Relaxed structures from a DFT study of chain-C6 adsorbed on Si-terminated PtSi(011) (axes b < a < c)

They can include metastable forms and reference structures, such as a clean host or a free molecule. Learned potentials proposed many of the starting structures, and made any amorphous part.

A slab (C6Pt48Si48), relaxed in rev-vdW-DF2 with the first 48 atoms held:
102
Lattice="13.2958 0 0 -5.9615 11.8844 0 0 0 25" pbc="T T F"
Si 6.135 1.099 6
Si 12.101 1.52 6
Si 1.321 4.07 6
Si 7.286 4.491 6
Si -3.494 7.041 6
Si 2.472 7.462 6
Si 4.988 10.012 6
Si -2.342 10.433 6
Pt 3.877 0.831 6.859
Pt 8.06 2.352 6.859
Pt -0.938 3.802 6.859
Pt 3.245 5.323 6.859
Pt 7.544 6.773 6.859
Pt -1.569 8.294 6.859
Pt 2.729 9.744 6.859
Pt 6.912 11.265 6.859
Pt 10.164 0.376 7.21
Pt 1.167 1.826 7.21
Pt 5.35 3.347 7.21
Pt 9.648 4.797 7.21
Pt 0.535 6.318 7.21
Pt 4.834 7.768 7.21
Pt -4.279 9.289 7.21
Pt 0.019 10.739 7.21
Si 7.906 0.108 8.069
Si 10.422 2.658 8.069
Si 3.091 3.079 8.069
Si 5.607 5.629 8.069
Si -1.723 6.051 8.069
Si 0.793 8.601 8.069
Si 6.758 9.022 8.069
Si -4.021 11.572 8.069
Si 4.608 0.151 9.099
Si 7.124 2.701 9.099
Si -0.206 3.122 9.099
Si 2.31 5.672 9.099
Si 8.275 6.093 9.099
Si -2.505 8.643 9.099
Si 3.461 9.065 9.099
Si 5.977 11.615 9.099
Pt 0.567 0.984 9.958
Pt 4.866 2.433 9.958
Pt 9.049 3.955 9.958
Pt 0.051 5.405 9.958
Pt 4.234 6.926 9.958
Pt 8.533 8.376 9.958
Pt -0.58 9.897 9.958
Pt 3.719 11.347 9.958
Pt 6.95 0.468 10.255
Pt 11.181 1.961 10.268
Pt 2.128 3.447 10.264
Pt 6.359 4.94 10.261
Pt -2.675 6.417 10.269
Pt 1.546 7.911 10.264
Pt 5.804 9.386 10.261
Pt -3.273 10.878 10.263
Si 2.842 1.297 11.085
Si 8.941 1.633 11.102
Si -1.954 4.269 11.106
Si 4.124 4.62 11.11
Si 6.509 7.245 11.124
Si -0.683 7.584 11.122
Si 1.699 10.215 11.122
Si 7.79 10.552 11.124
Si -0.451 1.214 12.281
Si 5.526 1.639 12.296
Si 8.034 4.201 12.303
Si 0.737 4.626 12.272
Si 3.24 7.182 12.287
Si 9.198 7.579 12.288
Si -1.582 10.128 12.285
Si 4.373 10.57 12.297
Pt 10.04 5.383 13.029
Pt 0.918 6.93 13.047
Pt 5.214 8.385 13.048
Pt -3.912 9.887 13.033
Pt 0.385 11.35 13.039
Pt 10.524 0.991 13.089
Pt 1.524 2.416 13.064
Pt 5.695 3.937 13.052
Pt 3.55 0.425 13.167
Pt 7.847 1.911 13.185
Pt -1.191 3.413 13.199
Pt 3.022 4.893 13.2
Pt 7.237 6.361 13.201
Pt -1.796 7.837 13.201
Pt 2.42 9.345 13.205
Pt 6.678 10.82 13.206
Si 3.721 2.726 14.113
Si 9.868 3.157 14.12
Si 1.281 0.166 14.151
Si -0.983 5.69 14.153
Si 4.956 6.12 14.153
Si 7.481 8.663 14.166
Si 0.144 9.082 14.17
Si 2.655 11.632 14.154
C 4.085 2.558 15.868
C 9.44 3.287 15.864
C 4.962 2.65 16.743
C 8.562 3.18 16.736
C 6.15 2.812 17.327
C 7.375 3.014 17.32

A slab (C6Pt48Si48), relaxed in rev-vdW-DF2 with the first 48 atoms held:
102
Lattice="13.2958 0 0 -5.9615 11.8844 0 0 0 25" pbc="T T F"
Si 6.135 1.099 6
Si 12.101 1.52 6
Si 1.321 4.07 6
Si 7.286 4.491 6
Si -3.494 7.041 6
Si 2.472 7.462 6
Si 4.988 10.012 6
Si -2.342 10.433 6
Pt 3.877 0.831 6.859
Pt 8.06 2.352 6.859
Pt -0.938 3.802 6.859
Pt 3.245 5.323 6.859
Pt 7.544 6.773 6.859
Pt -1.569 8.294 6.859
Pt 2.729 9.744 6.859
Pt 6.912 11.265 6.859
Pt 10.164 0.376 7.21
Pt 1.167 1.826 7.21
Pt 5.35 3.347 7.21
Pt 9.648 4.797 7.21
Pt 0.535 6.318 7.21
Pt 4.834 7.768 7.21
Pt -4.279 9.289 7.21
Pt 0.019 10.739 7.21
Si 7.906 0.108 8.069
Si 10.422 2.658 8.069
Si 3.091 3.079 8.069
Si 5.607 5.629 8.069
Si -1.723 6.051 8.069
Si 0.793 8.601 8.069
Si 6.758 9.022 8.069
Si -4.021 11.572 8.069
Si 4.608 0.151 9.099
Si 7.124 2.701 9.099
Si -0.206 3.122 9.099
Si 2.31 5.672 9.099
Si 8.275 6.093 9.099
Si -2.505 8.643 9.099
Si 3.461 9.065 9.099
Si 5.977 11.615 9.099
Pt 0.567 0.984 9.958
Pt 4.866 2.433 9.958
Pt 9.049 3.955 9.958
Pt 0.051 5.405 9.958
Pt 4.234 6.926 9.958
Pt 8.533 8.376 9.958
Pt -0.58 9.897 9.958
Pt 3.719 11.347 9.958
Pt 11.189 1.962 10.235
Pt 6.943 0.462 10.266
Pt 2.14 3.438 10.261
Pt 6.36 4.941 10.262
Pt -2.69 6.417 10.28
Pt 1.549 7.91 10.274
Pt 5.803 9.379 10.262
Pt -3.268 10.88 10.264
Si 8.936 1.655 11.048
Si 2.846 1.296 11.119
Si -1.969 4.272 11.081
Si 4.126 4.612 11.117
Si 6.516 7.238 11.126
Si -0.691 7.594 11.112
Si 1.698 10.206 11.129
Si 7.797 10.545 11.118
Si -0.425 1.203 12.277
Si 5.516 1.625 12.279
Si 8.052 4.188 12.298
Si 0.73 4.614 12.292
Si 3.238 7.167 12.291
Si 9.217 7.552 12.292
Si -1.564 10.128 12.293
Si 4.393 10.52 12.306
Pt 10.516 0.959 12.924
Pt 1.546 2.42 13.042
Pt 5.721 3.943 13.031
Pt -3.893 9.871 13.03
Pt 7.823 1.898 13.109
Pt -1.22 3.395 13.128
Pt 10.028 5.329 13.113
Pt 0.909 6.918 13.052
Pt 5.221 8.353 13.061
Pt 0.401 11.32 13.105
Pt 3.581 0.414 13.199
Pt 3.024 4.867 13.202
Pt 7.263 6.361 13.207
Pt -1.79 7.834 13.21
Pt 2.431 9.354 13.242
Pt 6.7 10.796 13.205
Si 9.82 3.051 14.119
Si 2.649 11.672 14.148
Si 1.301 0.156 14.151
Si 3.811 2.707 14.166
Si -0.974 5.726 14.153
Si 4.976 6.088 14.161
Si 7.506 8.651 14.17
Si 0.136 9.069 14.161
C 8.977 0.292 15.859
C -1.001 5.39 15.931
C 9.918 2.679 16.098
C 9.386 1.405 16.249
C -1.786 4.527 16.438
C 10.698 3.54 16.737

A slab (C6Pt48Si48), relaxed in rev-vdW-DF2 with the first 48 atoms held:
102
Lattice="13.2958 0 0 -5.9615 11.8844 0 0 0 25" pbc="T T F"
Si 6.135 1.099 6
Si 12.101 1.52 6
Si 1.321 4.07 6
Si 7.286 4.491 6
Si -3.494 7.041 6
Si 2.472 7.462 6
Si 4.988 10.012 6
Si -2.342 10.433 6
Pt 3.877 0.831 6.859
Pt 8.06 2.352 6.859
Pt -0.938 3.802 6.859
Pt 3.245 5.323 6.859
Pt 7.544 6.773 6.859
Pt -1.569 8.294 6.859
Pt 2.729 9.744 6.859
Pt 6.912 11.265 6.859
Pt 10.164 0.376 7.21
Pt 1.167 1.826 7.21
Pt 5.35 3.347 7.21
Pt 9.648 4.797 7.21
Pt 0.535 6.318 7.21
Pt 4.834 7.768 7.21
Pt -4.279 9.289 7.21
Pt 0.019 10.739 7.21
Si 7.906 0.108 8.069
Si 10.422 2.658 8.069
Si 3.091 3.079 8.069
Si 5.607 5.629 8.069
Si -1.723 6.051 8.069
Si 0.793 8.601 8.069
Si 6.758 9.022 8.069
Si -4.021 11.572 8.069
Si 4.608 0.151 9.099
Si 7.124 2.701 9.099
Si -0.206 3.122 9.099
Si 2.31 5.672 9.099
Si 8.275 6.093 9.099
Si -2.505 8.643 9.099
Si 3.461 9.065 9.099
Si 5.977 11.615 9.099
Pt 0.567 0.984 9.958
Pt 4.866 2.433 9.958
Pt 9.049 3.955 9.958
Pt 0.051 5.405 9.958
Pt 4.234 6.926 9.958
Pt 8.533 8.376 9.958
Pt -0.58 9.897 9.958
Pt 3.719 11.347 9.958
Pt 1.545 7.904 10.238
Pt 6.941 0.482 10.272
Pt 11.173 1.962 10.279
Pt 2.141 3.44 10.265
Pt 6.365 4.939 10.265
Pt -2.685 6.407 10.273
Pt 5.813 9.381 10.264
Pt -3.266 10.883 10.267
Si 2.847 1.3 11.126
Si 8.933 1.658 11.126
Si -1.972 4.264 11.121
Si 4.139 4.601 11.124
Si 6.519 7.237 11.124
Si -0.7 7.593 11.088
Si 1.703 10.217 11.055
Si 7.8 10.551 11.125
Si -0.424 1.22 12.289
Si 5.559 1.641 12.287
Si 8.086 4.191 12.301
Si 0.74 4.59 12.295
Si 3.271 7.138 12.28
Si 9.215 7.573 12.286
Si -1.581 10.152 12.273
Si 4.419 10.548 12.281
Pt 5.754 3.941 13.047
Pt 0.915 6.917 12.956
Pt -3.895 9.886 13.047
Pt 10.544 0.959 13.076
Pt 1.556 2.418 13.058
Pt 10.049 5.389 13.132
Pt 5.236 8.364 13.05
Pt 2.44 9.329 13.099
Pt 0.418 11.336 13.073
Pt 3.601 0.43 13.203
Pt 7.864 1.913 13.249
Pt -1.232 3.4 13.226
Pt 3.044 4.854 13.212
Pt 7.273 6.363 13.204
Pt -1.783 7.853 13.196
Pt 6.707 10.812 13.214
Si 0.146 9.086 14.02
Si -0.98 5.704 14.126
Si 2.684 11.644 14.118
Si 1.319 0.164 14.17
Si 3.845 2.712 14.182
Si 9.788 3.139 14.184
Si 4.985 6.105 14.158
Si 7.497 8.651 14.18
C -0.337 5.967 15.812
C 2.751 10.88 15.771
C 0.33 6.731 16.535
C 2.342 9.941 16.483
C 1.08 7.766 16.927
C 1.735 8.826 16.905

A slab (C6Pt48Si48), relaxed in rev-vdW-DF2 with the first 48 atoms held:
102
Lattice="13.2958 0 0 -5.9615 11.8844 0 0 0 25" pbc="T T F"
Si 6.135 1.099 6
Si 12.101 1.52 6
Si 1.321 4.07 6
Si 7.286 4.491 6
Si -3.494 7.041 6
Si 2.472 7.462 6
Si 4.988 10.012 6
Si -2.342 10.433 6
Pt 3.877 0.831 6.859
Pt 8.06 2.352 6.859
Pt -0.938 3.802 6.859
Pt 3.245 5.323 6.859
Pt 7.544 6.773 6.859
Pt -1.569 8.294 6.859
Pt 2.729 9.744 6.859
Pt 6.912 11.265 6.859
Pt 10.164 0.376 7.21
Pt 1.167 1.826 7.21
Pt 5.35 3.347 7.21
Pt 9.648 4.797 7.21
Pt 0.535 6.318 7.21
Pt 4.834 7.768 7.21
Pt -4.279 9.289 7.21
Pt 0.019 10.739 7.21
Si 7.906 0.108 8.069
Si 10.422 2.658 8.069
Si 3.091 3.079 8.069
Si 5.607 5.629 8.069
Si -1.723 6.051 8.069
Si 0.793 8.601 8.069
Si 6.758 9.022 8.069
Si -4.021 11.572 8.069
Si 4.608 0.151 9.099
Si 7.124 2.701 9.099
Si -0.206 3.122 9.099
Si 2.31 5.672 9.099
Si 8.275 6.093 9.099
Si -2.505 8.643 9.099
Si 3.461 9.065 9.099
Si 5.977 11.615 9.099
Pt 0.567 0.984 9.958
Pt 4.866 2.433 9.958
Pt 9.049 3.955 9.958
Pt 0.051 5.405 9.958
Pt 4.234 6.926 9.958
Pt 8.533 8.376 9.958
Pt -0.58 9.897 9.958
Pt 3.719 11.347 9.958
Pt 2.122 3.432 10.249
Pt 6.949 0.459 10.295
Pt 11.173 1.97 10.264
Pt 6.387 4.938 10.26
Pt -2.67 6.416 10.264
Pt 1.535 7.917 10.266
Pt 5.795 9.38 10.278
Pt -3.274 10.883 10.262
Si 4.137 4.615 11.012
Si 2.832 1.297 11.125
Si 8.943 1.636 11.129
Si -1.972 4.269 11.128
Si 6.52 7.246 11.128
Si -0.695 7.594 11.15
Si 7.786 10.559 11.122
Si 1.704 10.208 11.154
Si 3.223 7.171 12.218
Si -1.606 10.16 12.249
Si -0.448 1.222 12.307
Si 5.528 1.625 12.31
Si 8.031 4.216 12.287
Si 0.672 4.602 12.277
Si 9.187 7.606 12.296
Si 4.372 10.557 12.282
Pt 10.521 0.997 13.044
Pt 5.686 3.957 12.992
Pt 2.986 4.859 13.018
Pt 10.002 5.426 13.023
Pt 0.896 6.919 13.018
Pt -3.921 9.916 13.04
Pt 1.535 2.403 13.083
Pt 5.168 8.326 13.102
Pt 3.563 0.454 13.236
Pt 7.813 1.927 13.199
Pt -1.253 3.408 13.223
Pt 7.229 6.394 13.232
Pt 6.652 10.789 13.197
Pt 0.355 11.315 13.152
Pt -1.795 7.889 13.255
Pt 2.471 9.384 13.25
Si 3.804 2.757 14.144
Si -1.021 5.718 14.137
Si 4.938 6.055 14.104
Si 1.256 0.164 14.169
Si 9.766 3.169 14.187
Si 7.485 8.671 14.164
Si 2.655 11.678 14.151
Si -0.076 9.215 14.406
C 1.466 8.316 14.88
C 2.28 7.613 15.652
C 4.067 5.806 15.842
C 4.144 3.229 15.877
C 3.103 6.724 16.037
C 4.118 4.451 16.159
